Relaxed point defects in V2C (Pbcn)

Each is one defect in a periodic cell, named by the atoms that it adds and removes. Nearby atoms may have rearranged, and its site needn't be the most stable one. Unless it was free, the lattice is the bulk crystal's, which may come from another functional.

Pb in place of one V atom (C32PbV63), relaxed in r2SCAN:
96
Lattice="9.0222 -5.7379 0 18.0444 0 0 -9.0222 11.4757 10.0048" pbc="T T T"
Pb 9.955 -5.071 0.346
V 19.138 -5.075 0.378
V 23.638 -5.081 0.378
V 14.634 -5.047 0.371
V 5.663 -2.191 0.391
V 10.151 -2.176 0.382
V 14.678 -2.201 0.372
V 19.26 -2.239 0.393
C 13.524 -3.59 1.244
C 22.571 -3.616 1.249
C 6.743 -0.684 1.246
C 18.052 -3.59 1.251
C 8.826 -3.329 1.344
C 20.436 -0.854 1.302
C 11.263 -0.73 1.253
C 15.773 -0.719 1.263
V 12.35 -2.214 2.117
V 16.902 -2.186 2.116
V 3.421 0.641 2.11
V 12.435 0.649 2.114
V 7.925 0.695 2.13
V 16.895 0.72 2.142
V 21.434 -2.276 2.161
V 7.757 -2.096 2.272
V 5.594 -0.654 2.892
V 10.105 -0.663 2.894
V 14.624 -0.682 2.88
V 19.143 -0.672 2.869
V 1.09 2.207 2.895
V 5.668 2.196 2.872
V 10.19 2.192 2.883
V 14.685 2.188 2.901
C 2.247 0.727 3.732
C 11.281 0.715 3.744
C 4.51 3.57 3.741
C 9.039 3.593 3.748
C 6.766 0.73 3.762
C 15.78 0.713 3.766
C -0.011 3.612 3.81
C 13.547 3.591 3.774
V 3.347 2.188 4.619
V 7.871 2.209 4.619
V 12.377 2.189 4.627
V 3.413 5.046 4.584
V 7.937 5.065 4.624
V 12.44 5.075 4.625
V 16.871 2.198 4.667
V -1.084 5.1 4.657
V 5.612 0.678 5.389
V 10.132 0.671 5.379
V 14.636 0.659 5.384
V 19.141 0.663 5.375
V 1.175 3.521 5.393
V 5.674 3.538 5.377
V 10.19 3.539 5.381
V 14.718 3.543 5.378
C 4.511 2.146 6.244
C 13.56 2.167 6.244
C 2.282 4.998 6.215
C 9.038 2.146 6.252
C 18.059 2.142 6.266
C -2.256 5.029 6.268
C 6.777 5.007 6.252
C 11.281 5.02 6.251
V 3.511 6.351 7.022
V 3.355 3.52 7.121
V 7.869 3.53 7.121
V 12.374 3.537 7.115
V 16.896 3.551 7.124
V -1.088 6.421 7.128
V 7.939 6.401 7.116
V 12.441 6.404 7.125
V 1.169 5.042 7.847
V 5.626 5.057 7.884
V 10.113 5.063 7.881
V 14.621 5.077 7.886
V -3.353 7.931 7.876
V 1.185 7.946 7.882
V 5.692 7.946 7.874
V 10.187 7.933 7.89
C 2.413 6.455 8.595
C 6.776 6.465 8.745
C -4.505 9.308 8.75
C 4.508 9.325 8.744
C 11.277 6.446 8.753
C -2.264 6.473 8.756
C -0.018 9.335 8.755
C 9.053 9.335 8.759
V 3.357 7.92 9.59
V 7.88 7.938 9.617
V 12.372 7.916 9.627
V -1.248 8.01 9.649
V 7.813 10.72 9.578
V -5.555 10.794 9.614
V -1.098 10.835 9.63
V 3.407 10.793 9.624

Pb in place of one C atom (C31PbV64), relaxed in r2SCAN:
96
Lattice="9.0222 -5.7379 0 18.0444 0 0 -9.0222 11.4757 10.0048" pbc="T T T"
V 0.999 0.208 0.25
V 14.6 -5.069 0.387
V 19.16 -4.958 0.38
V 23.712 -5.027 0.389
V 19.219 -2.268 0.365
V 5.685 -2.194 0.369
V 14.709 -2.218 0.394
C 22.575 -3.578 1.238
Pb 9.965 -3.256 1.192
C 13.512 -3.59 1.253
C 18.011 -3.578 1.284
C 20.347 -0.809 1.275
C 6.754 -0.698 1.252
C 15.797 -0.707 1.26
C 11.372 -0.596 1.264
V 16.895 -2.171 2.134
V 21.41 -2.223 2.138
V 12.399 -2.14 2.105
V 3.37 0.669 2.114
V 7.913 0.684 2.136
V 16.95 0.677 2.142
V 12.467 0.717 2.188
V 7.733 -2.151 2.253
V 10.105 -0.724 2.824
V 5.592 -0.67 2.887
V 14.62 -0.674 2.869
V 19.185 -0.731 2.912
V 5.643 2.195 2.878
V 10.165 2.185 2.909
V 14.689 2.201 2.882
V 0.962 1.949 3.536
C 20.386 0.604 3.819
C 6.736 0.734 3.758
C 11.242 0.686 3.756
C 15.763 0.722 3.75
C -0.071 3.648 3.838
C 4.492 3.58 3.751
C 9.022 3.595 3.766
C 13.539 3.563 3.763
V 3.351 2.177 4.639
V 7.847 2.206 4.61
V 12.351 2.186 4.639
V 3.399 5.053 4.624
V 7.955 5.107 4.627
V 16.788 2.228 4.678
V 12.485 5.039 4.667
V -1.129 5.101 4.651
V 5.603 0.672 5.399
V 10.096 0.663 5.364
V 14.578 0.657 5.366
V 5.653 3.537 5.368
V 10.19 3.505 5.379
V 14.677 3.533 5.397
V 19.139 0.654 5.481
V 1.115 3.547 5.466
C 9.011 2.137 6.238
C 2.264 5.023 6.241
C 6.722 5.029 6.227
C 11.342 4.954 6.237
C 4.503 2.139 6.256
C 18.004 2.126 6.298
C 13.506 2.152 6.267
C 15.773 5.012 6.265
V 3.339 3.523 7.117
V 7.81 3.534 7.05
V 16.871 3.528 7.147
V -1.089 6.393 7.111
V 3.398 6.396 7.132
V 7.829 6.444 7.114
V 12.441 6.392 7.134
V 12.342 3.527 7.192
V 9.991 5.159 7.665
V 1.083 5.005 7.829
V 5.577 5.063 7.872
V 14.652 5.064 7.889
V -3.361 7.931 7.873
V 1.115 7.93 7.883
V 5.655 7.93 7.885
V 10.186 7.915 7.897
C -0.079 9.396 8.624
C 2.23 6.415 8.737
C -2.237 6.466 8.736
C -4.507 9.313 8.75
C 6.727 6.45 8.767
C 11.279 6.366 8.764
C 4.54 9.324 8.777
C 9.007 9.289 8.758
V -1.219 7.987 9.544
V 3.344 7.915 9.606
V 7.85 7.917 9.645
V 12.384 7.926 9.613
V 1.54 9.972 9.635
V 7.879 10.75 9.6
V -5.584 10.78 9.618
V -1.115 10.82 9.622
V 3.653 10.921 9.695
